Relaxed surfaces of AcSeCdSb (Pmmn)

Miller indices refer to the conventional cell with roughly a = 4.4 Å, b = 4.8 Å, c = 12.3 Å. A slab's termination, or an adsorbate's site, needn't be the most stable one. Unless it was free, the lattice is the bulk crystal's, which may come from another functional.

A (010) slab (6 Ac, 6 Cd, 6 Sb and 6 Se atoms), relaxed in r2SCAN+rVV10 with the first 8 atoms held:
24
Lattice="4.3906 0 0 0 12.4001 0 0 0 27.3754" pbc="T T F"
Ac 1.098 1.878 12.53
Sb 3.293 4.412 12.53
Cd 1.098 6.338 12.53
Se 1.098 11.146 12.53
Se 3.293 1.254 14.845
Cd 3.293 6.062 14.845
Sb 1.098 7.988 14.845
Ac 3.293 10.522 14.845
Sb 3.293 4.327 7.35
Cd 1.098 5.841 8.074
Se 1.098 11.404 8.082
Ac 1.098 1.949 8.228
Cd 3.293 5.923 10.133
Sb 1.098 7.863 10.058
Ac 3.293 10.568 10.066
Se 3.293 1.335 10.334
Se 1.098 11.065 17.041
Cd 1.098 6.477 17.242
Ac 1.098 1.832 17.309
Sb 3.293 4.537 17.317
Ac 3.293 10.451 19.147
Se 3.293 0.997 19.293
Cd 3.293 6.559 19.301
Sb 1.098 8.073 20.025

A (112) slab (8 Ac, 8 Cd, 8 Sb and 8 Se atoms), relaxed in r2SCAN+rVV10 with the first 16 atoms held:
32
Lattice="6.3809 0 0 -0.3386 13.9415 0 0 0 26.0176" pbc="T T F"
Ac 3.614 5.719 10.734
Sb 2.103 2.736 10.992
Se 0.423 6.274 11.019
Cd 0.593 0.296 11.529
Cd 3.783 0.541 11.655
Se 3.614 8.504 12.165
Sb 1.934 12.041 12.192
Ac 0.423 9.059 12.45
Ac 0.593 4.263 13.567
Sb 5.463 1.28 13.826
Se 3.783 4.817 13.853
Cd 3.614 12.781 14.363
Cd 0.423 13.026 14.489
Se 0.593 7.048 14.999
Sb 5.294 10.585 15.025
Ac 3.783 7.603 15.284
Sb 5.053 4.354 7.805
Ac 0.187 7.239 8.179
Se 3.321 7.783 8.283
Cd 3.744 2.096 8.786
Cd 0.295 2.388 8.906
Sb 4.928 13.674 9.153
Se 0.185 9.953 9.485
Ac 3.481 10.549 9.699
Ac 3.916 2.772 16.318
Se 0.831 3.368 16.533
Sb 2.13 13.589 16.865
Cd 0.721 10.933 17.112
Cd 3.653 11.226 17.232
Se 4.076 5.538 17.734
Ac 0.829 6.083 17.838
Sb 2.343 8.968 18.212

A (011) slab (6 Ac, 6 Cd, 6 Sb and 6 Se atoms), relaxed in r2SCAN+rVV10 with the first 8 atoms held:
24
Lattice="4.3906 0 0 0 13.2364 0 0 0 27.5214" pbc="T T F"
Se 1.098 4.819 12.238
Cd 3.293 10.391 12.628
Ac 1.098 1.885 13.333
Sb 1.098 8.587 13.302
Ac 3.293 6.213 14.188
Sb 3.293 12.747 14.22
Cd 1.098 10.943 14.893
Se 3.293 3.279 15.284
Se 1.098 2.936 8.183
Cd 3.293 8.491 8.304
Sb 1.098 6.924 8.699
Ac 1.098 0.249 9.371
Sb 3.293 11.008 9.612
Ac 3.293 4.464 9.727
Cd 1.098 9.187 10.501
Se 3.293 1.578 11.108
Se 1.098 6.52 16.413
Cd 3.293 12.148 17.02
Ac 1.098 3.634 17.794
Sb 1.098 10.326 17.909
Ac 3.293 7.85 18.15
Sb 3.293 1.175 18.822
Cd 1.098 12.843 19.218
Se 3.293 5.163 19.338

A (111) slab (8 Ac, 8 Cd, 8 Sb and 8 Se atoms), relaxed in r2SCAN+rVV10 with the first 12 atoms held:
32
Lattice="6.3809 0 0 3.0211 12.8029 0 0 0 27.1016" pbc="T T F"
Sb 5.294 1.895 12.118
Ac 3.614 8.209 12.096
Se 6.804 8.813 12.251
Se 3.614 11.243 12.875
Sb 2.103 5.358 13.008
Ac 6.804 11.847 13.03
Cd 6.974 3.097 14.071
Cd 3.783 3.364 14.14
Sb 2.272 1.102 15.204
Ac 6.974 7.417 15.181
Se 3.783 8.021 15.337
Se 6.974 10.45 15.961
Cd 3.008 6.959 8.243
Cd 7.277 5.27 8.26
Sb 1.816 2.643 8.554
Ac 6.609 9.013 9.242
Se 3.412 9.641 9.203
Sb 5.113 6.069 9.868
Se 6.619 11.988 9.901
Ac 3.476 12.662 10.045
Cd 3.932 3.473 10.173
Cd 7.224 3.801 10.987
Ac 3.796 11.154 16.159
Sb 5.229 4.405 16.373
Cd 0.777 2.539 17.39
Cd 3.88 1.373 17.489
Ac 4.084 7.013 18.203
Sb 3.122 3.955 18.336
Se 7.307 7.423 18.319
Sb 6.025 0.298 18.745
Ac 7.292 10.374 18.965
Se 4.211 9.89 19.101

A (110) slab (8 Ac, 8 Cd, 8 Sb and 8 Se atoms), relaxed in r2SCAN+rVV10 with the first 14 atoms held:
32
Lattice="6.3809 0 0 0 12.4001 0 0 0 28.5438" pbc="T T F"
Se 3.614 1.254 12.679
Ac 0.423 1.878 12.679
Cd 3.614 6.062 12.679
Cd 0.423 6.338 12.679
Ac 3.614 10.522 12.679
Se 0.423 11.146 12.679
Sb 5.294 4.412 14.272
Sb 2.103 7.988 14.272
Se 0.593 1.254 15.865
Ac 3.783 1.878 15.865
Cd 0.593 6.062 15.865
Cd 3.783 6.338 15.865
Ac 0.593 10.522 15.865
Se 3.783 11.146 15.865
Sb 4.426 4.243 7.297
Cd 0.225 4.406 8.865
Cd 3.943 5.917 9.416
Ac 3.429 1.866 9.543
Se 0.182 1.224 9.63
Se 3.327 11.113 9.56
Ac 0.225 10.626 9.705
Sb 5.179 7.921 10.96
Sb 1.902 4.42 11.055
Sb 5.495 7.98 17.489
Sb 2.218 4.479 17.584
Ac 0.791 1.774 18.839
Se 0.834 11.176 18.914
Se 4.07 1.287 18.984
Ac 3.968 10.534 19.001
Cd 3.454 6.483 19.128
Cd 0.791 7.995 19.679
Sb 2.971 8.157 21.247
